Relaxed crystal structures

CoGa(BO3)2 (R-3), relaxed in r2SCAN:
{"group": "R-3", "cell": {"a": 4.512, "c": 13.952}, "sites": [["Ga", "3a", 0, 0, 0], ["Co", "3b", 0, 0, 0.5], ["B", "6c", 0, 0, 0.2463], ["O", "18f", 0.3012, -0.0068, 0.2481]]}

CoGa3(BO3)4 (R-3), relaxed in r2SCAN:
{"group": "R-3", "cell": {"a": 4.543, "c": 28.148}, "sites": [["Co", "3a", 0, 0, 0], ["Ga", "3b", 0, 0, 0.5], ["Ga", "6c", 0, 0, 0.2511], ["B", "6c", 0, 0, 0.1243], ["B", "6c", 0, 0, 0.3725], ["O", "18f", -0.3022, 0.0004, 0.1244], ["O", "18f", 0.3067, 0.0071, 0.3735]]}

CoInGa2(BO3)4 (R-3), relaxed in r2SCAN:
{"group": "R-3", "cell": {"a": 4.603, "c": 28.919}, "sites": [["Co", "3a", 0, 0, 0], ["In", "3b", 0, 0, 0.5], ["Ga", "6c", 0, 0, 0.2543], ["B", "6c", 0, 0, 0.1193], ["B", "6c", 0, 0, 0.3712], ["O", "18f", -0.2865, 0.0206, 0.1204], ["O", "18f", 0.3044, 0.0085, 0.3721]]}

MgNiGa2(BO3)4 (P-1), relaxed in r2SCAN:
{"group": "P-1", "cell": {"a": 10.838, "b": 5.459, "c": 5.434, "alpha": 49.35, "beta": 49.59, "gamma": 49.66}, "sites": [["Ni", "1a", 0, 0, 0], ["Mg", "1d", 0.5, 0, 0], ["Ga", "2i", 0.2573, 0.4829, 0.5035], ["B", "2i", 0.1219, 0.2649, 0.2516], ["B", "2i", 0.6269, 0.241, 0.2552], ["O", "2i", 0.9723, 0.571, 0.2502], ["O", "2i", 0.476, 0.5367, 0.2517], ["O", "2i", 0.1172, 0.9611, 0.5632], ["O", "2i", 0.63, 0.9396, 0.5466], ["O", "2i", 0.2672, 0.2451, 0.9549], ["O", "2i", 0.7819, 0.2574, 0.9464]]}

TlGa3(BO3)4 (R-3), relaxed in r2SCAN:
{"group": "R-3", "cell": {"a": 4.66, "c": 29.536}, "sites": [["Ga", "3a", 0, 0, 0], ["Tl", "3b", 0, 0, 0.5], ["Ga", "6c", 0, 0, 0.2547], ["B", "6c", 0, 0, 0.118], ["B", "6c", 0, 0, 0.3728], ["O", "18f", -0.2771, 0.0309, 0.119], ["O", "18f", 0.2977, 0.0019, 0.3729]]}

CoGa3(BO3)4 (P-1), relaxed in r2SCAN:
{"group": "P-1", "cell": {"a": 10.75, "b": 5.376, "c": 5.374, "alpha": 50, "beta": 49.99, "gamma": 50}, "sites": [["Co", "1a", 0, 0, 0], ["Ga", "1d", 0.5, 0, 0], ["Ga", "2i", 0.2478, 0.5007, 0.5028], ["B", "2i", 0.1239, 0.2565, 0.2535], ["B", "2i", 0.6278, 0.2473, 0.2503], ["O", "2i", 0.9742, 0.5616, 0.2467], ["O", "2i", 0.4756, 0.5491, 0.2489], ["O", "2i", 0.1219, 0.9535, 0.5583], ["O", "2i", 0.6256, 0.9463, 0.5527], ["O", "2i", 0.2751, 0.2468, 0.9515], ["O", "2i", 0.7801, 0.2487, 0.9482]]}

CoGa3(BO3)4 (R32), relaxed in r2SCAN:
{"group": "R32", "cell": {"a": 4.542, "c": 56.271}, "sites": [["Co", "6c", 0, 0, 0.3135], ["Ga", "6c", 0, 0, 0.061], ["Ga", "6c", 0, 0, 0.1878], ["Ga", "6c", 0, 0, 0.4366], ["B", "3a", 0, 0, 0], ["B", "3b", 0, 0, 0.5], ["B", "6c", 0, 0, 0.1244], ["B", "6c", 0, 0, 0.2512], ["B", "6c", 0, 0, 0.3728], ["O", "9d", 0.3039, 0, 0], ["O", "9e", 0.3023, 0, 0.5], ["O", "18f", -0.3023, 0, 0.1244], ["O", "18f", 0.3026, 0.0005, 0.2512], ["O", "18f", -0.3073, -0.0078, 0.3733]]}
